Relaxed structures from a DFT study of O2 adsorbed on Rh(111) precovered with 6.0 Cl per nm²

They can include metastable forms and reference structures, such as a clean host or a free molecule. Learned potentials proposed many of the starting structures, and made any amorphous part.

A slab (Cl6O2Rh64), relaxed in rev-vdW-DF2 with the first 32 atoms held:
72
Lattice="10.7803 0 0 -5.3901 9.336 0 0 0 22.5" pbc="T T F"
Rh 0 1.556 6
Rh 2.695 1.556 6
Rh 5.39 1.556 6
Rh 8.085 1.556 6
Rh -1.347 3.89 6
Rh 1.347 3.89 6
Rh 4.043 3.89 6
Rh 6.738 3.89 6
Rh -2.695 6.224 6
Rh 0 6.224 6
Rh 2.695 6.224 6
Rh 5.39 6.224 6
Rh -4.043 8.558 6
Rh -1.348 8.558 6
Rh 1.348 8.558 6
Rh 4.043 8.558 6
Rh 1.347 0.778 8.2
Rh 4.043 0.778 8.2
Rh 6.738 0.778 8.2
Rh 9.433 0.778 8.2
Rh 0 3.112 8.2
Rh 2.695 3.112 8.2
Rh 5.39 3.112 8.2
Rh 8.085 3.112 8.2
Rh -1.347 5.446 8.2
Rh 1.347 5.446 8.2
Rh 4.043 5.446 8.2
Rh 6.738 5.446 8.2
Rh -2.695 7.78 8.2
Rh 0 7.78 8.2
Rh 2.695 7.78 8.2
Rh 5.39 7.78 8.2
Rh 2.692 0.01 10.374
Rh 5.368 0.004 10.367
Rh 8.086 0.012 10.383
Rh -1.344 2.338 10.355
Rh 1.337 2.337 10.37
Rh 6.736 2.337 10.36
Rh 4.039 2.352 10.404
Rh -2.692 4.689 10.372
Rh 0.006 4.68 10.415
Rh 2.694 4.692 10.395
Rh 5.388 4.664 10.374
Rh -1.328 6.999 10.381
Rh 1.353 7.022 10.366
Rh 4.019 7.005 10.412
Rh 6.725 6.998 10.374
Rh 5.398 9.321 10.369
Rh -0.003 1.518 12.547
Rh 8.088 1.563 12.507
Rh 1.322 3.832 12.544
Rh -1.335 3.907 12.539
Rh 6.739 3.904 12.526
Rh -2.683 6.213 12.536
Rh -4.053 8.542 12.525
Rh -1.346 8.565 12.525
Rh 1.328 8.595 12.533
Rh 5.372 1.545 12.561
Rh 2.685 1.563 12.555
Rh 4.091 3.898 12.568
Rh 0.039 6.189 12.61
Rh 2.643 6.247 12.628
Rh 5.381 6.217 12.555
Rh 4.043 8.554 12.554
Cl 8.138 3.237 14.418
Cl -2.701 7.721 14.411
Cl 10.093 0.305 14.549
Cl 6.006 0.363 14.533
Cl 2.132 2.754 14.531
O 0.616 6.218 14.474
O 1.988 6.251 14.481
Cl 4.899 5.085 14.565

A slab (Cl6O2Rh64), relaxed in rev-vdW-DF2 with the first 32 atoms held:
72
Lattice="10.7803 0 0 -5.3901 9.336 0 0 0 22.5" pbc="T T F"
Rh 0 1.556 6
Rh 2.695 1.556 6
Rh 5.39 1.556 6
Rh 8.085 1.556 6
Rh -1.347 3.89 6
Rh 1.347 3.89 6
Rh 4.043 3.89 6
Rh 6.738 3.89 6
Rh -2.695 6.224 6
Rh 0 6.224 6
Rh 2.695 6.224 6
Rh 5.39 6.224 6
Rh -4.043 8.558 6
Rh -1.348 8.558 6
Rh 1.348 8.558 6
Rh 4.043 8.558 6
Rh 1.347 0.778 8.2
Rh 4.043 0.778 8.2
Rh 6.738 0.778 8.2
Rh 9.433 0.778 8.2
Rh 0 3.112 8.2
Rh 2.695 3.112 8.2
Rh 5.39 3.112 8.2
Rh 8.085 3.112 8.2
Rh -1.347 5.446 8.2
Rh 1.347 5.446 8.2
Rh 4.043 5.446 8.2
Rh 6.738 5.446 8.2
Rh -2.695 7.78 8.2
Rh 0 7.78 8.2
Rh 2.695 7.78 8.2
Rh 5.39 7.78 8.2
Rh 0.006 0.005 10.41
Rh 2.693 0.012 10.386
Rh 8.09 0.021 10.37
Rh -1.33 2.331 10.379
Rh 4.038 2.346 10.38
Rh 6.73 2.33 10.374
Rh 1.36 2.354 10.36
Rh -2.689 4.682 10.368
Rh -0.005 4.659 10.396
Rh 2.688 4.672 10.365
Rh 5.399 4.66 10.366
Rh -1.342 7.016 10.404
Rh 1.358 6.998 10.385
Rh 4.039 7.008 10.358
Rh 6.726 7.008 10.369
Rh 0.004 9.331 10.372
Rh 5.379 1.56 12.545
Rh 8.076 1.555 12.531
Rh -1.367 3.916 12.531
Rh 4.058 3.874 12.529
Rh 6.721 3.889 12.528
Rh -0.009 6.229 12.545
Rh 2.69 6.218 12.515
Rh 5.394 6.216 12.519
Rh -1.307 8.573 12.549
Rh -0.014 1.52 12.578
Rh 2.642 1.582 12.555
Rh -2.715 6.242 12.556
Rh -4.065 8.533 12.56
Rh 1.366 8.565 12.553
Rh 4.031 8.576 12.564
Rh 1.308 3.867 12.696
O 1.804 2.423 14.248
O 0.569 1.777 14.44
Cl 8.011 3.15 14.416
Cl 4.134 5.334 14.415
Cl 4.614 0.54 14.541
Cl -3.36 7.378 14.546
Cl 2.717 8.587 14.548
Cl 0.508 5.286 14.606

A slab (Cl6O2Rh64), relaxed in rev-vdW-DF2 with the first 32 atoms held:
72
Lattice="10.7803 0 0 -5.3901 9.336 0 0 0 22.5" pbc="T T F"
Rh 0 1.556 6
Rh 2.695 1.556 6
Rh 5.39 1.556 6
Rh 8.085 1.556 6
Rh -1.347 3.89 6
Rh 1.347 3.89 6
Rh 4.043 3.89 6
Rh 6.738 3.89 6
Rh -2.695 6.224 6
Rh 0 6.224 6
Rh 2.695 6.224 6
Rh 5.39 6.224 6
Rh -4.043 8.558 6
Rh -1.348 8.558 6
Rh 1.348 8.558 6
Rh 4.043 8.558 6
Rh 1.347 0.778 8.2
Rh 4.043 0.778 8.2
Rh 6.738 0.778 8.2
Rh 9.433 0.778 8.2
Rh 0 3.112 8.2
Rh 2.695 3.112 8.2
Rh 5.39 3.112 8.2
Rh 8.085 3.112 8.2
Rh -1.347 5.446 8.2
Rh 1.347 5.446 8.2
Rh 4.043 5.446 8.2
Rh 6.738 5.446 8.2
Rh -2.695 7.78 8.2
Rh 0 7.78 8.2
Rh 2.695 7.78 8.2
Rh 5.39 7.78 8.2
Rh 2.698 0.021 10.372
Rh 5.395 0.011 10.415
Rh 8.084 0.023 10.395
Rh 1.334 2.33 10.374
Rh 4.062 2.331 10.381
Rh 9.409 2.336 10.412
Rh 6.743 2.354 10.366
Rh -2.695 4.679 10.384
Rh 0.007 4.653 10.368
Rh 2.691 4.677 10.374
Rh 5.368 4.67 10.366
Rh -4.044 7.005 10.36
Rh -1.344 7.006 10.355
Rh 1.337 7.005 10.371
Rh 4.039 7.019 10.403
Rh 5.388 9.332 10.374
Rh 2.705 1.545 12.535
Rh 1.336 3.874 12.525
Rh 4.043 3.897 12.525
Rh 6.717 3.928 12.534
Rh -2.693 6.231 12.507
Rh -0.005 6.186 12.547
Rh 1.321 8.5 12.544
Rh -4.043 8.572 12.525
Rh -1.336 8.575 12.54
Rh -0.011 1.548 12.555
Rh 5.427 1.521 12.611
Rh 8.031 1.579 12.627
Rh -1.347 3.886 12.554
Rh 2.685 6.229 12.556
Rh 5.371 6.212 12.561
Rh 4.089 8.566 12.568
Cl 2.688 3.051 14.411
Cl -2.643 7.901 14.417
O 6.006 1.554 14.474
O 7.377 1.588 14.481
Cl -0.683 4.971 14.549
Cl 6.002 5.029 14.534
Cl 2.134 7.424 14.531
Cl 10.291 0.416 14.565
